Relaxed crystal structures

Ta5FeRu6 (Immm), relaxed in r2SCAN:
{"group": "Immm", "cell": {"a": 4.286, "b": 6.744, "c": 12.76}, "sites": [["Ta", "2a", 0, 0, 0], ["Ta", "4i", 0, 0, 0.3553], ["Ta", "4j", 0.5, 0, 0.1783], ["Fe", "2d", 0.5, 0, 0.5], ["Ru", "4h", 0, 0.2754, 0.5], ["Ru", "8l", 0, 0.2347, 0.1674]]}

TaFeRu2 (Fm-3m), relaxed in r2SCAN:
{"group": "Fm-3m", "cell": {"a": 6.149}, "sites": [["Ta", "4a", 0, 0, 0], ["Fe", "4b", 0.5, 0.5, 0.5], ["Ru", "8c", 0.25, 0.25, 0.25]]}

Ta2Fe2Ru3 (I4/mmm), relaxed in r2SCAN:
{"group": "I4/mmm", "cell": {"a": 3.103, "c": 21.33}, "sites": [["Ru", "2a", 0, 0, 0], ["Ta", "4e", 0, 0, 0.4222], ["Ru", "4e", 0, 0, 0.1468], ["Fe", "4e", 0, 0, 0.281]]}

Ta16Ru7 (I4/mmm), relaxed in r2SCAN:
{"group": "I4/mmm", "cell": {"a": 3.188, "c": 75.18}, "sites": [["Ru", "2a", 0, 0, 0], ["Ta", "4e", 0, 0, 0.4788], ["Ta", "4e", 0, 0, 0.0438], ["Ta", "4e", 0, 0, 0.4336], ["Ru", "4e", 0, 0, 0.0876], ["Ta", "4e", 0, 0, 0.3912], ["Ta", "4e", 0, 0, 0.1314], ["Ta", "4e", 0, 0, 0.3463], ["Ru", "4e", 0, 0, 0.1753], ["Ta", "4e", 0, 0, 0.3041], ["Ta", "4e", 0, 0, 0.2196], ["Ru", "4e", 0, 0, 0.2623]]}

Ta3Fe2Ru2 (I4/mmm), relaxed in r2SCAN:
{"group": "I4/mmm", "cell": {"a": 3.121, "c": 21.245}, "sites": [["Ta", "2a", 0, 0, 0], ["Ru", "4e", 0, 0, 0.4254], ["Ta", "4e", 0, 0, 0.1516], ["Fe", "4e", 0, 0, 0.2802]]}

Ta4FeRu2 (I4/mmm), relaxed in r2SCAN:
{"group": "I4/mmm", "cell": {"a": 3.127, "c": 22.743}, "sites": [["Fe", "2a", 0, 0, 0], ["Ta", "4e", 0, 0, 0.4334], ["Ta", "4e", 0, 0, 0.1477], ["Ru", "4e", 0, 0, 0.2907]]}

Ta18Ru7 (I4/mmm), relaxed in r2SCAN:
{"group": "I4/mmm", "cell": {"a": 3.193, "c": 81.948}, "sites": [["Ru", "2a", 0, 0, 0], ["Ta", "4e", 0, 0, 0.4806], ["Ta", "4e", 0, 0, 0.0401], ["Ta", "4e", 0, 0, 0.4392], ["Ru", "4e", 0, 0, 0.0803], ["Ta", "4e", 0, 0, 0.4004], ["Ta", "4e", 0, 0, 0.1207], ["Ta", "4e", 0, 0, 0.359], ["Ta", "4e", 0, 0, 0.1618], ["Ru", "4e", 0, 0, 0.3184], ["Ta", "4e", 0, 0, 0.2004], ["Ta", "4e", 0, 0, 0.2778], ["Ru", "4e", 0, 0, 0.2387]]}
